Relaxed structures from a DFT study of an N dangling bond (backed by two Ga and one Al) near the interface of Si3N4 on the polar faces of Al0.25Ga0.75N

They can include metastable forms and reference structures, such as a clean host or a free molecule. Learned potentials proposed many of the starting structures, and made any amorphous part.

A periodic cell (Al20Ga55H20N146Si50, charge -1), relaxed in r2SCAN:
291
Lattice="11.4786 0 0 -0.4415 11.4701 0 -0.3003 -0.2072 23.7841" pbc="T T T"
N 10.193 1.219 0.519
N 0.039 6.632 0.537
N 9.168 4.407 0.691
N 7.516 10.419 0.655
N 6.99 1.998 0.806
N 3.82 2.726 0.841
N 0.75 3.53 0.844
N 6.084 5.029 0.771
N 2.12 8.905 0.835
N 10.573 9.682 0.807
N 4.274 11.094 0.798
N 8.313 7.36 0.935
N 5.24 8.052 0.888
N 1.63 0.43 0.958
N 3.101 5.816 0.953
Ga 8.738 2.506 1.239
Ga 6.588 0.238 1.284
Ga 10.137 7.859 1.319
Al 9.228 10.96 1.257
Ga 3.357 0.908 1.446
Al 0.4 1.69 1.367
Ga 5.679 3.189 1.394
Ga 10.944 4.877 1.395
Ga 7.829 5.58 1.44
Al 4.77 6.281 1.437
Ga 1.785 7.057 1.363
Ga 7.01 8.695 1.423
Al 0.838 10.197 1.408
Ga 2.573 4.108 1.453
Ga 3.902 9.334 1.485
N 9.214 10.936 3.189
N 6.542 0.19 3.284
N 0.357 1.762 3.281
N 8.79 2.523 3.254
N 10.961 4.852 3.311
N 10.107 7.849 3.286
N 0.859 10.083 3.321
N 3.489 0.964 3.392
N 5.655 3.325 3.356
N 2.571 4.065 3.406
N 7.82 5.55 3.369
N 4.827 6.336 3.364
N 1.732 7.12 3.367
N 6.947 8.639 3.369
N 3.891 9.323 3.412
Ga 1.684 0.451 3.915
Ga 10.088 1.24 3.92
Ga 6.993 1.999 3.88
Ga 9.197 4.293 3.945
Al 3.042 5.839 3.911
Ga 8.32 7.361 3.93
Ga 10.539 9.656 3.907
Ga 7.451 10.437 3.931
Ga 3.899 2.763 3.984
Ga 0.8 3.527 3.963
Al 6.085 5.059 3.964
Ga -0.036 6.616 3.984
Al 5.227 8.091 3.976
Al 2.135 8.862 3.987
Ga 4.362 11.149 3.992
N 2.997 5.852 5.843
N 1.692 0.464 5.891
N 10.094 1.228 5.88
N 6.983 1.954 5.873
N 3.891 2.757 5.929
N 0.772 3.551 5.921
N 9.25 4.306 5.899
N 6.103 5.047 5.853
N -0.033 6.564 5.939
N 8.329 7.371 5.883
N 5.198 8.137 5.866
N 2.163 8.858 5.891
N 10.532 9.659 5.866
N 7.42 10.46 5.895
N 4.375 11.135 5.958
Al 6.547 0.217 6.512
Ga 3.456 0.966 6.548
Ga 0.38 1.742 6.548
Ga 8.754 2.501 6.492
Ga 5.671 3.259 6.517
Ga 2.568 4.059 6.518
Al 10.979 4.808 6.518
Ga 7.871 5.569 6.48
Ga 4.774 6.329 6.502
Al 1.719 7.101 6.485
Ga 10.105 7.88 6.513
Ga 6.977 8.651 6.487
Al 3.897 9.373 6.501
Ga 0.828 10.149 6.538
Ga 9.206 10.92 6.527
N 6.536 0.22 8.421
N 8.753 2.506 8.441
N 10.989 4.796 8.415
N 7.824 5.561 8.422
N 1.724 7.101 8.377
N 6.943 8.632 8.436
N 3.922 9.334 8.398
N 3.422 1.004 8.517
N 0.414 1.705 8.523
N 5.63 3.288 8.482
N 2.609 4.013 8.482
N 4.825 6.323 8.467
N 10.102 7.916 8.461
N 0.842 10.194 8.515
N 9.208 10.918 8.484
Ga 9.194 4.316 9.02
Al 6.104 5.038 9.042
Ga -0.043 6.61 9.021
Ga 8.312 7.365 9.008
Al 5.22 8.096 9.021
Ga 10.082 1.24 9.101
Ga 6.978 2.002 9.084
Al 3.897 2.761 9.095
Ga 0.839 3.522 9.129
Ga 3.02 5.821 9.088
Ga 2.154 8.863 9.105
Ga 7.424 10.413 9.078
Ga 4.309 11.138 9.058
Al 1.715 0.457 9.159
Ga 10.555 9.697 9.183
N 9.19 4.318 10.946
N 6.124 5.007 10.939
N -0.021 6.649 10.946
N 8.339 7.386 10.917
N 5.207 8.093 10.91
N 10.063 1.3 11.048
N 3.899 2.769 10.997
N 2.962 5.848 11.037
N 7.426 10.416 11.041
N 4.262 11.053 11
N 1.681 0.456 11.083
N 7.035 1.985 11.058
N 0.814 3.5 11.13
N 2.177 8.811 11.076
N 10.554 9.758 11.205
Ga 10.963 4.873 11.527
Ga 6.461 0.173 11.595
Al 0.348 1.71 11.648
Al 8.782 2.584 11.576
Ga 5.665 3.233 11.631
Ga 7.857 5.627 11.583
Ga 4.781 6.279 11.56
Ga 10.093 7.905 11.605
Ga 6.979 8.6 11.563
Al 3.926 9.272 11.608
Ga 3.468 0.971 11.707
Al 1.665 7.077 11.678
Ga 2.601 4.063 11.787
Ga 9.126 11.03 11.757
Ga 0.94 10.122 11.87
H 0.227 1.508 13.225
H 3.68 1.115 13.28
N 6.095 0.02 13.427
N 8.939 2.95 13.383
N 6.974 8.289 13.449
N 10.788 5.209 13.454
N 8.071 5.778 13.498
N 5.005 6.119 13.458
N 9.984 7.825 13.497
N 1.386 7.158 13.55
N 4.053 8.701 13.557
N 5.571 3.147 13.728
N 2.946 4.288 13.661
N 9.02 -0.003 13.803
N 1.566 9.835 13.817
H 6.544 3.401 13.941
H -0.021 4.542 13.874
Si 9.143 4.571 13.936
Si 8.388 7.426 14.018
H 4.253 9.634 13.955
Si -0.222 6.851 14.127
Si 5.486 7.629 14.056
Si 4.55 4.666 14.218
H 0.445 2.655 14.302
Si 2.378 8.348 14.324
H 9.321 10.974 14.357
Si 5.614 1.35 14.467
Si 6.955 11.182 14.497
Si 8.841 1.725 14.566
N 0.548 3.399 15.005
Si 2.168 3.911 15.13
Si 0.888 10.603 15.117
N 7.266 1.39 15.152
N 1.522 0.806 15.379
N 10.662 10.649 15.538
N 9.195 4.323 15.602
N 3.365 2.746 15.708
N 8.456 7.866 15.723
N 4.66 0.473 15.776
N 10.098 1.842 15.763
N 5.685 7.667 15.765
N 6.584 10.181 15.802
N 4.7 4.843 15.948
N -0.396 6.806 15.878
Si 10.613 3.465 16.032
N 2.804 8.05 16.008
Si -0.104 0.808 16.141
Si 3.021 1.184 16.145
H 9.03 5.114 16.211
N 1.938 5.263 16.26
Si 7.032 8.597 16.335
Si 4.536 3.349 16.846
Si 9.791 7.597 16.77
Si 4.367 7.934 16.763
N 1.272 10.016 16.752
Si 5.271 10.871 16.805
H 6.426 2.071 16.95
Si 0.483 5.764 17.022
Si 3.435 5.401 17.066
Si -0.377 10.2 17.165
N 4.232 9.584 17.39
N 11.061 4.223 17.47
Si 2.5 9.169 17.465
N 5.69 2.37 17.593
H 6.806 6.035 17.678
N 2.596 1.36 17.791
N 10.278 8.93 17.818
N -0.146 0.323 17.859
N 9.385 6.449 17.962
N 4.044 6.707 17.961
N 7.08 8.757 18.042
N 6.838 0.117 18.06
N 3.49 4.007 18.056
H 2.06 0.616 18.212
H 8.746 2.144 18.468
N 0.577 6.762 18.457
Si 7.905 6 18.654
Si 2.674 2.737 18.803
Si 7.311 10.34 18.832
Si 10.043 3.902 18.91
Si 5.907 1.275 19.038
N 9.635 2.217 18.957
N 8.34 4.432 19.192
N 2.084 8.856 19.19
Si 10.363 0.705 19.27
Si 10.539 6.537 19.261
N 8.955 10.703 19.375
Si 10.072 9.314 19.527
Si 6.483 8.138 19.644
Si 4.269 6.287 19.697
N 1.296 3.045 19.816
Si 1.593 7.275 19.798
N 4.984 -0.051 19.852
N 10.916 4.987 19.937
N 3.803 2.3 19.995
N 5.409 4.895 20.026
N 2.545 5.862 20.127
N 7.47 6.831 20.114
N 6.399 2.483 20.239
N 9.842 7.794 20.216
N 4.868 7.896 20.168
N 2.126 0.331 20.349
Si 7.099 4.056 20.299
N 6.609 9.73 20.252
Si 1.703 10.073 20.44
Si 1.118 4.663 20.467
N -0.049 9.9 20.466
Si 4.892 3.363 20.625
Si 3.759 0.734 20.671
Si 4.864 9.759 20.711
Si 1.116 1.613 20.896
N 10.983 0.974 20.975
H -0.4 10.73 20.965
H 8.715 -0.163 21.085
Si 8.631 7.331 21.368
N 0.679 7.367 21.41
H 0.141 8.234 21.376
N 3.099 9.892 21.535
N 7.341 4.324 22.041
N 8.614 0.026 22.085
N 0.77 4.828 22.185
N 9.546 5.992 22.217
N 4.501 3.644 22.28
N 8.05 8.548 22.345
N 4.032 0.938 22.353
Si 9.815 1.218 22.443
N 1.654 2.3 22.394
N 10.107 3.019 22.407
H 5.456 6.137 22.398
N 5.443 10.097 22.365
Si -0.179 6.233 22.496
Si 7.201 10.021 22.583
Si 8.952 4.384 22.696
Si 5.76 4.75 22.799
Si 3.969 10.811 22.832
Si 3.406 2.416 22.902
Si 0.359 3.35 22.898
H 1.894 8.681 23.596
H 10.244 9.445 23.567
H 7.974 7.363 23.696
H 4.933 7.905 23.65

A periodic cell (Al20Ga55H20N146Si50, net moment 1 μB), relaxed in r2SCAN:
291
Lattice="11.4786 0 0 -0.4415 11.4701 0 -0.3003 -0.2072 23.7841" pbc="T T T"
N 10.217 1.21 0.47
N 0.046 6.63 0.537
N 9.177 4.406 0.681
N 6.996 1.992 0.755
N 3.831 2.718 0.834
N 0.753 3.526 0.837
N 6.09 5.026 0.764
N 2.131 8.897 0.83
N 10.584 9.675 0.797
N 4.29 11.084 0.779
N 1.641 0.419 0.94
N 3.104 5.807 0.935
N 8.312 7.358 0.906
N 5.239 8.04 0.882
N 7.501 10.433 0.972
Ga 8.745 2.499 1.235
Ga 6.556 0.264 1.333
Ga 10.143 7.858 1.319
Al 9.272 10.969 1.26
Ga 3.361 0.899 1.441
Al 0.416 1.684 1.352
Ga 5.69 3.186 1.388
Ga 10.953 4.874 1.397
Ga 7.835 5.569 1.442
Al 4.766 6.271 1.439
Ga 1.795 7.05 1.367
Al 0.851 10.189 1.403
Ga 2.581 4.102 1.453
Ga 6.995 8.653 1.45
Ga 3.907 9.328 1.485
N 8.794 2.516 3.24
N 9.237 10.937 3.197
N 6.538 0.2 3.314
N 0.365 1.756 3.266
N 5.666 3.318 3.345
N 10.967 4.846 3.308
N 10.107 7.843 3.278
N 0.867 10.077 3.314
N 3.494 0.957 3.382
N 2.579 4.059 3.4
N 7.827 5.545 3.362
N 4.828 6.328 3.36
N 1.739 7.113 3.364
N 6.951 8.617 3.39
N 3.9 9.319 3.408
Ga 1.688 0.445 3.915
Ga 10.1 1.242 3.924
Ga 7.001 2.005 3.904
Ga 9.204 4.287 3.945
Al 3.046 5.831 3.918
Ga 8.329 7.35 3.948
Ga 10.552 9.648 3.912
Ga 7.46 10.43 3.927
Ga 3.907 2.756 3.982
Ga 0.808 3.52 3.962
Al 6.09 5.055 3.964
Ga -0.03 6.61 3.984
Al 5.226 8.08 3.987
Al 2.142 8.856 3.988
Ga 4.357 11.143 4.007
N 6.108 5.042 5.849
N 3.001 5.846 5.844
N 1.697 0.46 5.887
N 10.099 1.227 5.879
N 6.99 1.953 5.881
N 3.898 2.752 5.924
N 0.777 3.545 5.916
N 9.254 4.3 5.894
N -0.029 6.56 5.935
N 8.336 7.363 5.89
N 5.199 8.131 5.872
N 2.168 8.853 5.889
N 10.538 9.653 5.866
N 7.426 10.455 5.89
N 4.377 11.13 5.964
Al 6.553 0.211 6.515
Ga 8.762 2.497 6.5
Ga 5.674 3.257 6.524
Ga 2.573 4.053 6.519
Al 10.984 4.803 6.517
Ga 7.875 5.561 6.485
Ga 4.779 6.323 6.508
Al 1.724 7.097 6.487
Ga 10.112 7.875 6.519
Ga 6.981 8.647 6.489
Al 3.9 9.366 6.508
Ga 0.834 10.145 6.541
Ga 9.211 10.915 6.527
Ga 3.46 0.963 6.552
Ga 0.387 1.738 6.551
N 6.54 0.215 8.422
N 8.758 2.502 8.444
N 10.993 4.792 8.414
N 7.828 5.556 8.423
N 1.728 7.097 8.377
N 6.947 8.628 8.436
N 3.925 9.33 8.402
N 3.426 1.001 8.517
N 0.419 1.701 8.523
N 5.635 3.284 8.484
N 2.614 4.008 8.48
N 4.83 6.318 8.469
N 10.106 7.912 8.463
N 0.847 10.191 8.515
N 9.213 10.915 8.482
Ga 9.2 4.313 9.023
Al 6.109 5.034 9.045
Ga -0.039 6.605 9.023
Ga 8.316 7.362 9.009
Al 5.225 8.092 9.023
Ga 10.088 1.236 9.103
Ga 6.983 1.997 9.086
Al 3.901 2.757 9.097
Ga 0.843 3.519 9.129
Ga 3.023 5.816 9.087
Ga 2.157 8.859 9.107
Ga 7.429 10.409 9.077
Ga 4.313 11.134 9.058
Al 1.72 0.454 9.162
Ga 10.559 9.693 9.182
N 9.193 4.315 10.948
N 6.128 5.004 10.941
N -0.019 6.646 10.947
N 8.343 7.384 10.92
N 5.212 8.089 10.912
N 10.068 1.297 11.049
N 3.903 2.766 10.998
N 2.966 5.844 11.037
N 7.431 10.412 11.041
N 4.265 11.05 11.001
N 1.687 0.455 11.088
N 7.039 1.981 11.059
N 0.818 3.498 11.129
N 2.18 8.808 11.078
N 10.558 9.756 11.205
Ga 10.966 4.87 11.525
Ga 6.465 0.168 11.592
Al 0.352 1.709 11.65
Al 8.786 2.581 11.577
Ga 5.67 3.231 11.628
Ga 7.86 5.624 11.582
Ga 4.784 6.276 11.558
Ga 10.096 7.903 11.604
Ga 6.983 8.598 11.563
Al 3.929 9.27 11.605
Ga 3.476 0.969 11.706
Al 1.669 7.073 11.676
Ga 2.604 4.06 11.782
Ga 9.13 11.027 11.753
Ga 0.943 10.119 11.866
H 0.229 1.511 13.228
H 3.715 1.122 13.285
N 6.094 0.009 13.425
N 8.939 2.948 13.385
N 10.789 5.206 13.453
N 8.071 5.777 13.499
N 5.007 6.116 13.458
N 1.39 7.155 13.55
N 9.987 7.824 13.5
N 6.976 8.29 13.453
N 4.055 8.698 13.558
N 5.574 3.145 13.727
N 2.951 4.28 13.659
N 9.019 -0.002 13.804
N 1.568 9.834 13.817
H 6.547 3.395 13.941
H -0.02 4.539 13.871
Si 9.143 4.57 13.934
Si 8.389 7.423 14.015
H 4.256 9.634 13.951
Si -0.219 6.846 14.12
Si 5.487 7.626 14.051
Si 4.554 4.661 14.214
H 0.441 2.654 14.296
Si 2.379 8.348 14.318
H 9.319 10.974 14.355
Si 5.605 1.345 14.452
Si 6.955 11.182 14.492
Si 8.836 1.724 14.566
N 0.548 3.393 15.004
N 7.258 1.387 15.15
Si 2.17 3.903 15.121
Si 0.887 10.605 15.113
N 1.519 0.807 15.38
N 10.661 10.65 15.538
N 9.198 4.324 15.603
N 3.366 2.741 15.71
N 8.456 7.864 15.727
N 4.657 0.467 15.776
N 10.091 1.84 15.77
N 5.686 7.665 15.765
N 6.588 10.184 15.805
N 4.705 4.839 15.948
N -0.39 6.797 15.874
Si 10.612 3.462 16.028
N 2.802 8.05 16.009
Si -0.107 0.81 16.141
Si 3.019 1.179 16.144
H 9.035 5.117 16.209
N 1.945 5.257 16.251
Si 7.031 8.598 16.322
Si 4.536 3.346 16.842
Si 9.799 7.589 16.759
Si 4.365 7.934 16.755
N 1.274 10.022 16.754
Si 5.266 10.869 16.792
H 6.422 2.068 16.939
Si 0.493 5.756 17.01
Si 3.439 5.397 17.057
Si -0.376 10.201 17.159
N 4.236 9.581 17.393
N 11.066 4.213 17.471
Si 2.501 9.169 17.456
N 5.691 2.367 17.59
H 6.802 6.057 17.707
N 2.589 1.351 17.792
N 10.29 8.921 17.806
N -0.154 0.319 17.868
N 9.391 6.441 17.955
N 4.049 6.705 17.958
N 7.07 8.778 18.042
N 6.846 0.12 18.06
N 3.489 4.006 18.057
H 2.025 0.618 18.194
N 0.597 6.751 18.449
H 8.744 2.139 18.497
Si 7.92 5.998 18.661
Si 2.667 2.732 18.794
Si 7.357 10.365 18.79
Si 10.054 3.891 18.91
Si 5.906 1.28 19.025
N 9.635 2.209 18.985
N 8.347 4.431 19.199
Si 10.56 6.518 19.239
N 2.099 8.852 19.193
Si 10.353 0.688 19.284
N 8.972 10.678 19.382
Si 10.099 9.302 19.509
Si 6.497 8.132 19.609
Si 4.268 6.279 19.68
N 4.974 -0.07 19.832
N 1.295 3.028 19.826
Si 1.6 7.27 19.797
N 10.923 4.979 19.937
N 3.813 2.298 19.976
N 5.42 4.904 20.022
N 2.558 5.86 20.131
N 7.491 6.858 20.123
N 4.884 7.923 20.143
N 6.396 2.478 20.242
N 9.885 7.777 20.189
N 6.648 9.749 20.242
Si 7.106 4.046 20.299
N 2.131 0.321 20.364
Si 1.706 10.065 20.438
Si 1.121 4.655 20.47
N -0.038 9.889 20.465
Si 4.889 3.372 20.615
Si 3.764 0.741 20.656
Si 4.774 9.732 20.681
Si 1.118 1.598 20.911
N 10.977 0.938 21.004
H -0.396 10.706 20.977
Si 8.688 7.359 21.344
N 0.7 7.368 21.416
H 0.161 8.234 21.379
N 3.113 9.873 21.54
Si 7.212 10.073 21.907
N 7.345 4.324 22.038
N 8.355 0.265 22.079
N 0.774 4.829 22.184
N 9.548 6.023 22.221
N 8.178 8.714 22.229
N 4.055 0.941 22.335
N 4.5 3.648 22.269
N 5.489 10.131 22.304
H 7.564 0.824 22.425
Si 9.806 1.256 22.388
N 1.66 2.296 22.397
N 10.104 3.037 22.378
H 5.466 6.141 22.392
Si -0.161 6.24 22.503
Si 8.955 4.401 22.692
Si 5.761 4.751 22.796
Si 4.009 10.823 22.82
Si 3.414 2.415 22.9
Si 0.366 3.352 22.898
H 4.94 7.89 23.644
H 1.905 8.668 23.592
H 10.249 9.437 23.556
H 7.965 7.289 23.677

A periodic cell (Al20Ga55H20N146Si50, charge +1), relaxed in r2SCAN:
291
Lattice="11.4786 0 0 -0.4415 11.4701 0 -0.3003 -0.2072 23.7841" pbc="T T T"
N 10.219 1.199 0.481
N 0.043 6.632 0.533
N 7.54 10.424 0.633
N 9.171 4.413 0.687
N 6.99 2.002 0.818
N 3.824 2.727 0.844
N 0.749 3.529 0.843
N 6.087 5.031 0.765
N 2.129 8.901 0.83
N 10.584 9.678 0.795
N 4.287 11.092 0.795
N 1.649 0.423 0.949
N 3.104 5.813 0.941
N 8.319 7.36 0.905
N 5.245 8.053 0.874
Ga 8.75 2.502 1.237
Ga 6.593 0.239 1.302
Ga 10.151 7.857 1.324
Al 9.251 10.96 1.269
Al 0.414 1.684 1.359
Ga 5.675 3.198 1.407
Ga 10.949 4.875 1.405
Al 4.772 6.283 1.441
Ga 1.791 7.057 1.371
Ga 7.012 8.694 1.41
Al 0.853 10.19 1.414
Ga 3.369 0.909 1.461
Ga 2.575 4.107 1.465
Ga 7.829 5.573 1.454
Ga 3.906 9.331 1.49
N 8.8 2.52 3.24
N 9.224 10.934 3.182
N 6.553 0.188 3.281
N 0.367 1.756 3.269
N 10.967 4.85 3.312
N 10.11 7.847 3.275
N 6.957 8.637 3.348
N 0.868 10.083 3.318
N 3.497 0.962 3.394
N 5.663 3.323 3.357
N 2.578 4.066 3.406
N 7.825 5.551 3.368
N 4.829 6.334 3.358
N 1.739 7.117 3.363
N 3.9 9.322 3.408
Ga 1.691 0.448 3.929
Ga 10.1 1.238 3.922
Ga 7.003 1.998 3.891
Ga 9.203 4.291 3.95
Al 3.048 5.838 3.927
Ga 8.326 7.362 3.939
Ga 10.549 9.654 3.913
Ga 7.462 10.431 3.935
Ga 3.905 2.762 3.993
Ga 0.807 3.522 3.968
Al 6.089 5.06 3.971
Ga -0.03 6.614 3.989
Al 5.236 8.09 3.976
Al 2.144 8.86 3.992
Ga 4.369 11.146 3.999
N 3.003 5.85 5.848
N 1.699 0.462 5.894
N 10.101 1.227 5.876
N 6.991 1.952 5.872
N 3.899 2.755 5.931
N 0.779 3.548 5.92
N 9.255 4.303 5.897
N 6.109 5.046 5.854
N -0.027 6.563 5.937
N 8.335 7.37 5.882
N 5.207 8.134 5.862
N 2.17 8.855 5.891
N 10.54 9.657 5.864
N 7.428 10.457 5.89
N 4.383 11.133 5.957
Al 6.556 0.213 6.515
Ga 8.762 2.498 6.497
Ga 5.678 3.258 6.523
Ga 2.574 4.057 6.524
Al 10.985 4.806 6.52
Ga 7.877 5.566 6.484
Ga 4.782 6.329 6.508
Al 1.725 7.1 6.491
Ga 10.112 7.878 6.517
Ga 6.983 8.649 6.492
Al 3.905 9.369 6.504
Ga 0.835 10.146 6.544
Ga 9.213 10.918 6.528
Ga 3.464 0.963 6.553
Ga 0.387 1.74 6.553
N 6.543 0.216 8.422
N 8.76 2.503 8.443
N 10.994 4.794 8.417
N 7.831 5.559 8.424
N 1.729 7.098 8.382
N 6.949 8.629 8.438
N 3.929 9.332 8.4
N 3.429 1.001 8.52
N 0.42 1.703 8.526
N 5.638 3.285 8.486
N 2.615 4.01 8.486
N 4.831 6.321 8.471
N 10.107 7.913 8.463
N 0.85 10.193 8.519
N 9.215 10.917 8.483
Ga 9.2 4.314 9.022
Al 6.111 5.036 9.042
Ga -0.038 6.607 9.023
Ga 8.318 7.364 9.01
Al 5.227 8.094 9.024
Ga 10.09 1.238 9.103
Ga 6.986 1.997 9.084
Al 3.904 2.758 9.096
Ga 0.844 3.52 9.129
Ga 3.026 5.818 9.088
Ga 2.16 8.861 9.106
Ga 7.432 10.41 9.076
Ga 4.317 11.135 9.057
Al 1.722 0.456 9.163
Ga 10.561 9.694 9.18
N 6.131 5.005 10.943
N 8.345 7.385 10.923
N 5.213 8.089 10.915
N 3.905 2.767 11.003
N 9.194 4.314 10.95
N 2.969 5.843 11.044
N -0.017 6.647 10.951
N 7.434 10.412 11.041
N 4.268 11.05 11.002
N 1.692 0.457 11.094
N 10.071 1.298 11.052
N 7.041 1.98 11.061
N 0.82 3.5 11.134
N 2.182 8.808 11.081
N 10.56 9.756 11.206
Ga 10.966 4.871 11.523
Ga 6.47 0.166 11.588
Al 8.787 2.58 11.578
Ga 5.675 3.231 11.621
Ga 7.864 5.624 11.579
Ga 4.789 6.277 11.555
Ga 10.097 7.904 11.603
Ga 6.985 8.6 11.563
Al 3.931 9.27 11.603
Ga 3.482 0.967 11.705
Al 0.354 1.71 11.653
Al 1.669 7.073 11.674
Ga 9.133 11.027 11.748
Ga 2.607 4.057 11.771
Ga 0.943 10.12 11.859
H 0.232 1.523 13.234
H 3.744 1.127 13.289
N 6.1 -0.002 13.424
N 8.933 2.946 13.39
N 10.785 5.205 13.456
N 8.068 5.778 13.502
N 5.007 6.114 13.463
N 9.987 7.819 13.502
N 6.975 8.292 13.457
N 1.394 7.144 13.557
N 4.054 8.694 13.564
N 5.577 3.141 13.735
N 2.961 4.279 13.673
N 9.021 -0.004 13.809
N 1.563 9.825 13.823
H 6.554 3.384 13.942
H -0.025 4.536 13.869
Si 9.14 4.568 13.936
Si 8.388 7.425 14.018
H 4.256 9.631 13.952
Si -0.221 6.842 14.124
Si 5.488 7.629 14.056
Si 4.576 4.655 14.223
H 0.443 2.659 14.302
Si 2.38 8.345 14.318
Si 5.608 1.334 14.442
H 9.322 10.971 14.356
Si 6.959 11.174 14.493
Si 8.835 1.718 14.567
N 0.545 3.398 15.012
Si 2.158 3.917 15.139
Si 0.882 10.597 15.117
N 7.256 1.379 15.154
N 1.515 0.801 15.379
N 10.659 10.644 15.549
N 9.195 4.327 15.607
N 3.351 2.752 15.718
N 8.459 7.868 15.73
N 4.654 0.47 15.775
N 10.088 1.84 15.776
N 5.689 7.66 15.77
N 6.585 10.181 15.81
N -0.391 6.8 15.883
Si 10.606 3.462 16.034
N 4.713 4.837 15.955
N 2.807 8.048 16.016
Si -0.113 0.806 16.146
Si 3.015 1.175 16.136
H 9.034 5.124 16.207
N 1.944 5.266 16.267
Si 7.033 8.596 16.331
Si 4.544 3.346 16.845
Si 9.798 7.596 16.768
Si 4.37 7.926 16.763
N 1.274 10.019 16.759
Si 5.269 10.869 16.794
H 6.429 2.062 16.945
Si 0.481 5.758 17.022
Si 3.444 5.396 17.066
Si -0.375 10.201 17.171
N 4.234 9.576 17.391
N 11.061 4.215 17.478
Si 2.496 9.165 17.467
N 5.689 2.355 17.59
H 6.8 6.04 17.685
N 2.586 1.353 17.785
N 10.293 8.92 17.823
N -0.149 0.32 17.875
N 9.387 6.45 17.968
N 4.051 6.7 17.967
N 6.827 0.101 18.08
N 3.494 4.002 18.057
N 7.081 8.76 18.05
H 1.985 0.636 18.165
H 8.774 2.132 18.434
N 0.585 6.748 18.466
Si 7.911 5.987 18.646
Si 2.678 2.726 18.798
Si 7.344 10.347 18.835
Si 10.044 3.89 18.913
Si 5.881 1.277 19.036
N 9.627 2.207 18.984
N 8.344 4.426 19.192
N 2.091 8.85 19.197
Si 10.354 0.692 19.293
Si 10.546 6.53 19.259
N 8.961 10.689 19.38
Si 10.08 9.32 19.521
Si 6.483 8.119 19.623
Si 4.265 6.261 19.691
N 1.321 3.04 19.835
Si 1.599 7.271 19.802
N 4.985 -0.074 19.861
N 3.852 2.271 19.948
N 10.916 4.981 19.945
N 5.418 4.881 20.018
N 2.55 5.855 20.132
N 7.474 6.827 20.116
N 6.418 2.466 20.247
N 9.856 7.796 20.213
N 4.875 7.885 20.171
N 6.597 9.714 20.246
Si 7.107 4.047 20.3
N 2.125 0.329 20.356
Si 1.7 10.07 20.441
Si 1.128 4.66 20.476
N -0.047 9.896 20.475
Si 4.899 3.352 20.626
Si 3.758 0.725 20.669
Si 4.834 9.741 20.721
Si 1.113 1.605 20.913
N 10.975 0.965 21.002
H -0.402 10.717 20.986
H 7.831 0.649 21.341
Si 8.642 7.342 21.332
N 0.68 7.369 21.404
H 0.155 8.244 21.373
N 3.101 9.884 21.542
N 7.341 4.326 22.038
N 8.382 0.275 22.113
N 0.769 4.836 22.187
N 9.534 6.032 22.218
N 8.011 8.674 22.185
N 4.029 0.947 22.347
N 4.494 3.642 22.271
N 5.445 10.143 22.344
Si 9.79 1.267 22.427
N 1.653 2.303 22.403
N 10.102 3.047 22.392
H 5.455 6.136 22.386
Si -0.169 6.245 22.506
Si 7.182 10.147 22.588
Si 8.946 4.398 22.703
Si 5.755 4.751 22.8
Si 3.957 10.829 22.839
Si 3.401 2.421 22.912
Si 0.36 3.359 22.905
H 4.921 7.891 23.636
H 1.904 8.674 23.592
H 10.305 9.458 23.555
H 7.965 7.232 23.672
